Relaxed surfaces of Nb5Ga2Sb (I4/mcm)

Miller indices refer to the conventional cell with roughly a = 6.8 Å, c = 12.3 Å. A slab's termination, or an adsorbate's site, needn't be the most stable one. Unless it was free, the lattice is the bulk crystal's, which may come from another functional.

A (213) slab (24 Ga, 60 Nb and 12 Sb atoms), relaxed in RPBE:
96
Lattice="15.3553 0 0 -3.0711 15.3899 0 0 0 22.1599" pbc="T T F"
Nb -3.006 15.276 7.664
Sb 9.138 4.15 7.887
Sb 7.609 11.923 7.932
Ga 10.939 0.679 8.129
Ga 7.348 0.802 8.059
Ga 5.758 8.48 8.051
Ga 9.518 8.32 8.164
Ga 2.127 1.337 8.43
Nb 3.433 13.505 8.427
Nb -0.006 3.041 8.538
Nb 4.826 5.899 8.498
Nb -1.498 10.831 8.541
Ga 13.381 1.233 8.641
Ga 0.388 8.8 8.605
Nb 4.745 0.779 8.717
Nb 1.176 6.118 8.716
Nb 3.117 8.422 8.689
Ga 12.041 8.831 8.725
Nb 7.622 6.456 8.849
Nb 4.956 11.204 8.822
Nb -0.677 14.027 8.757
Nb 11.663 3.322 8.948
Nb 6.496 3.499 8.854
Nb 10.118 10.922 8.929
Nb 9.503 13.92 8.885
Sb 13.753 5.316 8.973
Nb 6.065 14.231 8.982
Nb 11.01 6.129 9.093
Nb 3.116 3.763 9.242
Nb 1.674 11.254 9.174
Sb 12.116 12.865 9.188
Nb 7.683 9.56 9.708
Nb 9.18 1.877 9.799
Nb 0.029 0.105 10.346
Sb 1.54 13.743 10.476
Nb -1.514 7.745 10.58
Ga 1.237 2.573 10.749
Sb 3.08 6.132 10.678
Ga -0.323 10.292 10.738
Ga 4.846 2.461 10.811
Nb 9.248 4.869 10.776
Ga 3.402 10.163 10.788
Nb 7.789 12.671 10.828
Nb 11.875 0.29 10.887
Nb 6.612 0.398 10.858
Nb 5.126 8.117 10.872
Nb 13.814 2.781 11.042
Nb 10.337 8.057 10.959
Nb 12.291 10.429 11.118
Nb 0.412 5.153 11.2
Nb 2.96 0.539 11.332
Nb 5.623 5.094 11.288
Ga 5.903 10.749 11.349
Nb 4.137 12.812 11.302
Nb -1.127 12.921 11.273
Ga 11.072 2.919 11.422
Ga 7.346 3.047 11.372
Nb 1.501 8.342 11.384
Ga 9.511 10.637 11.411
Sb 7.669 7.079 11.481
Nb 12.263 5.465 11.58
Sb 6.137 14.858 11.684
Nb 10.719 13.105 11.814
Nb 1.568 11.333 12.361
Nb 3.065 3.65 12.451
Nb 7.633 9.448 12.918
Sb 13.988 0.346 12.972
Nb 9.074 1.957 12.986
Nb -0.261 7.081 13.067
Nb 0.631 2.289 13.23
Sb 12.351 7.895 13.186
Nb -0.915 9.889 13.212
Nb 1.612 14.369 13.178
Nb 5.793 2.007 13.338
Nb 3.127 6.754 13.311
Nb 4.253 9.712 13.306
Nb -1.826 14.681 13.275
Ga 14.063 4.379 13.434
Nb 9.572 7.092 13.444
Nb 6.004 12.431 13.443
Nb 8.355 14.573 13.402
Nb 7.632 4.789 13.47
Ga 12.723 11.978 13.518
Nb 12.247 2.379 13.618
Ga 10.361 4.411 13.555
Nb 10.755 10.169 13.622
Nb 5.922 7.312 13.662
Ga 8.622 11.873 13.73
Nb 4.245 15.095 13.733
Ga 1.231 4.891 13.996
Ga -0.19 12.532 14.031
Ga 4.99 4.73 14.109
Ga 3.4 12.409 14.101
Sb 3.139 1.287 14.228
Sb 1.611 9.061 14.273
Nb 10.683 13.325 14.496

A (213) slab with O added as an adsorbate (24 Ga, 60 Nb, 1 O and 12 Sb atoms), relaxed in RPBE with the first 59 atoms held:
97
Lattice="15.3553 0 0 -3.0711 15.3899 0 0 0 22.1599" pbc="T T F"
Nb -3.006 15.276 6.414
Sb 9.138 4.15 6.637
Sb 7.609 11.923 6.682
Ga 7.348 0.802 6.809
Ga 5.758 8.48 6.801
Ga 10.939 0.679 6.879
Ga 9.518 8.32 6.914
Ga 2.127 1.337 7.18
Nb 4.826 5.899 7.248
Nb 3.433 13.505 7.177
Nb -0.006 3.041 7.288
Nb -1.498 10.831 7.291
Ga 13.381 1.233 7.391
Nb 3.117 8.422 7.439
Ga 0.388 8.8 7.355
Nb 4.745 0.779 7.467
Nb 1.176 6.118 7.466
Ga 12.041 8.831 7.475
Nb -0.677 14.027 7.507
Nb 6.496 3.499 7.604
Nb 7.622 6.456 7.599
Nb 4.956 11.204 7.572
Nb 9.503 13.92 7.635
Nb 11.663 3.322 7.698
Sb 13.753 5.316 7.723
Nb 10.118 10.922 7.679
Nb 6.065 14.231 7.732
Nb 11.01 6.129 7.843
Nb 1.674 11.254 7.924
Sb 12.116 12.865 7.938
Nb 3.116 3.763 7.992
Nb 9.18 1.877 8.549
Nb 7.683 9.56 8.458
Nb 0.029 0.105 9.096
Sb 1.54 13.743 9.226
Nb -1.514 7.745 9.33
Sb 3.08 6.132 9.428
Ga 1.237 2.573 9.499
Nb 9.248 4.869 9.526
Ga 3.402 10.163 9.538
Ga -0.323 10.292 9.488
Nb 11.875 0.29 9.637
Nb 6.612 0.398 9.608
Ga 4.846 2.461 9.561
Nb 5.126 8.117 9.622
Nb 7.789 12.671 9.578
Nb 10.337 8.057 9.709
Nb 13.814 2.781 9.792
Nb 12.291 10.429 9.868
Nb 5.623 5.094 10.038
Nb 0.412 5.153 9.95
Nb -1.127 12.921 10.023
Nb 2.96 0.539 10.082
Ga 7.346 3.047 10.122
Nb 1.501 8.342 10.134
Ga 5.903 10.749 10.099
Nb 4.137 12.812 10.052
Ga 11.072 2.919 10.172
Ga 9.511 10.637 10.161
Sb 7.669 7.095 10.214
Nb 12.27 5.456 10.329
Sb 6.149 14.866 10.432
Nb 10.71 13.113 10.558
Nb 1.559 11.326 11.107
Nb 3.066 3.657 11.198
Sb 13.992 0.358 11.721
Nb 7.631 9.455 11.665
Nb 9.04 1.965 11.811
Nb -0.267 7.076 11.816
Sb 12.347 7.872 11.942
Nb 1.564 14.332 11.929
Nb 0.649 2.281 11.982
Nb -0.929 9.881 11.962
Nb -1.814 14.679 12.026
Nb 5.838 2.048 12.12
Nb 3.116 6.748 12.063
Nb 4.255 9.683 12.05
Nb 8.372 14.546 12.145
Ga 14.064 4.372 12.193
Nb 7.639 4.903 12.224
Nb 9.538 7.118 12.21
Nb 6.003 12.411 12.207
Ga 10.359 4.424 12.312
Ga 12.704 11.975 12.262
Nb 12.233 2.387 12.359
Nb 5.936 7.295 12.406
Nb 10.754 10.139 12.368
Ga 8.637 11.858 12.485
Nb 4.276 14.913 12.472
Ga 1.226 4.889 12.747
Ga 3.385 12.348 12.845
Ga -0.208 12.503 12.795
Ga 4.995 4.721 12.855
Sb 3.171 1.296 12.967
Sb 1.601 9.052 13.019
O 7.573 1.418 13.173
Nb 10.676 13.342 13.243

A (310) slab (16 Ga, 40 Nb and 8 Sb atoms), relaxed in RPBE:
64
Lattice="12.3275 0 0 -6.1637 10.8578 0 0 0 22.3126" pbc="T T F"
Ga 0 2.206 7.333
Sb -3.162 8.798 7.569
Sb 3.162 8.798 7.569
Ga 6.164 0.565 7.657
Ga 0 5.81 7.661
Nb 4.199 2.477 7.81
Nb 8.128 2.477 7.81
Ga 6.164 4.325 7.895
Nb 3.774 5.878 7.889
Nb 8.553 5.878 7.889
Nb 0 8.734 7.947
Nb 6.164 8.932 7.938
Nb 1.784 0.469 8.436
Nb 10.543 0.469 8.436
Nb -1.908 3.906 8.537
Nb 1.908 3.906 8.537
Ga 6.164 6.579 9.243
Nb -1.786 6.961 9.507
Nb 1.786 6.961 9.507
Nb -1.806 10.407 9.643
Nb 1.806 10.407 9.643
Nb 6.164 2.178 9.897
Ga 6.164 10.431 10.112
Nb 0 2.224 10.228
Ga 0 4.955 10.213
Sb 3.122 2.095 10.329
Sb 9.206 2.095 10.329
Nb 4.379 4.737 10.273
Nb 7.948 4.737 10.273
Nb -4.365 8.397 10.255
Nb 4.365 8.397 10.255
Ga 0 8.588 10.65
Ga 6.164 0.099 11.663
Nb -1.784 3.949 12.04
Nb 1.784 3.949 12.04
Sb -3.042 6.592 11.984
Sb 3.042 6.592 11.984
Nb 1.799 0.289 12.057
Nb 10.528 0.289 12.057
Ga 6.164 3.732 12.099
Nb 6.164 6.462 12.084
Ga 6.164 9.113 12.201
Nb 0 6.508 12.416
Nb -1.806 9.137 12.67
Nb 1.806 9.137 12.67
Nb 4.378 1.725 12.806
Nb 7.95 1.725 12.806
Ga 0 2.107 13.069
Nb 4.256 4.781 13.775
Nb 8.072 4.781 13.775
Nb -4.38 8.218 13.877
Nb 4.38 8.218 13.877
Nb 2.39 2.808 14.424
Nb 9.938 2.808 14.424
Ga 0 4.361 14.417
Nb 6.164 10.612 14.374
Nb 0 10.81 14.365
Nb -1.964 6.209 14.502
Nb 1.964 6.209 14.502
Ga 6.164 2.876 14.651
Ga 0 8.122 14.655
Sb -3.162 10.746 14.744
Sb 3.162 10.746 14.744
Ga 6.164 6.48 14.979

A (310) slab with O added as an adsorbate (16 Ga, 40 Nb, 1 O and 8 Sb atoms), relaxed in RPBE with the first 32 atoms held:
65
Lattice="12.3275 0 0 -6.1637 10.8578 0 0 0 22.3126" pbc="T T F"
Ga 0 2.206 6.083
Sb -3.162 8.798 6.319
Sb 3.162 8.798 6.319
Ga 6.164 0.565 6.407
Ga 0 5.81 6.411
Nb 4.199 2.477 6.56
Nb 8.128 2.477 6.56
Ga 6.164 4.325 6.645
Nb 3.774 5.878 6.639
Nb 8.553 5.878 6.639
Nb 0 8.734 6.697
Nb 6.164 8.932 6.688
Nb 1.784 0.469 7.186
Nb 10.543 0.469 7.186
Nb -1.908 3.906 7.287
Nb 1.908 3.906 7.287
Ga 6.164 6.579 7.993
Nb -1.786 6.961 8.257
Nb 1.786 6.961 8.257
Nb -1.806 10.407 8.393
Nb 1.806 10.407 8.393
Nb 6.164 2.178 8.647
Ga 6.164 10.431 8.862
Nb 0 2.224 8.978
Nb 4.379 4.737 9.023
Nb 7.948 4.737 9.023
Ga 0 4.955 8.963
Nb -4.365 8.397 9.005
Nb 4.365 8.397 9.005
Sb 3.122 2.095 9.079
Sb 9.206 2.095 9.079
Ga 0 8.588 9.4
Ga 6.174 0.102 10.421
Sb 3.034 6.614 10.731
Nb 1.832 0.251 10.795
Nb 10.529 0.296 10.79
Ga 6.146 3.736 10.844
Nb -1.763 3.94 10.827
Nb 1.816 3.954 10.771
Nb 6.127 6.479 10.827
Sb -3.069 6.564 10.804
Ga 6.146 9.127 10.928
Nb 0.02 6.506 11.15
Nb -1.846 9.116 11.357
Nb 4.364 1.705 11.507
Nb 1.777 9.173 11.479
Nb 7.946 1.788 11.6
Ga 0.049 2.07 11.799
Nb 4.297 4.844 12.523
Nb 7.924 4.802 12.623
Nb -4.416 8.274 12.602
Nb 4.359 8.282 12.611
Ga 0.188 4.293 13.1
Nb 6.177 10.575 13.143
Nb 0.196 10.848 13.123
Nb 2.503 2.787 13.154
Nb 1.912 6.326 13.229
Nb 10.082 2.854 13.287
Nb -1.843 5.952 13.273
Ga 6.002 2.834 13.396
Ga -0.14 8.158 13.399
Sb -3.124 10.731 13.49
Sb 3.207 10.826 13.508
Ga 6.108 6.591 13.731
O 9.288 4.491 14.155
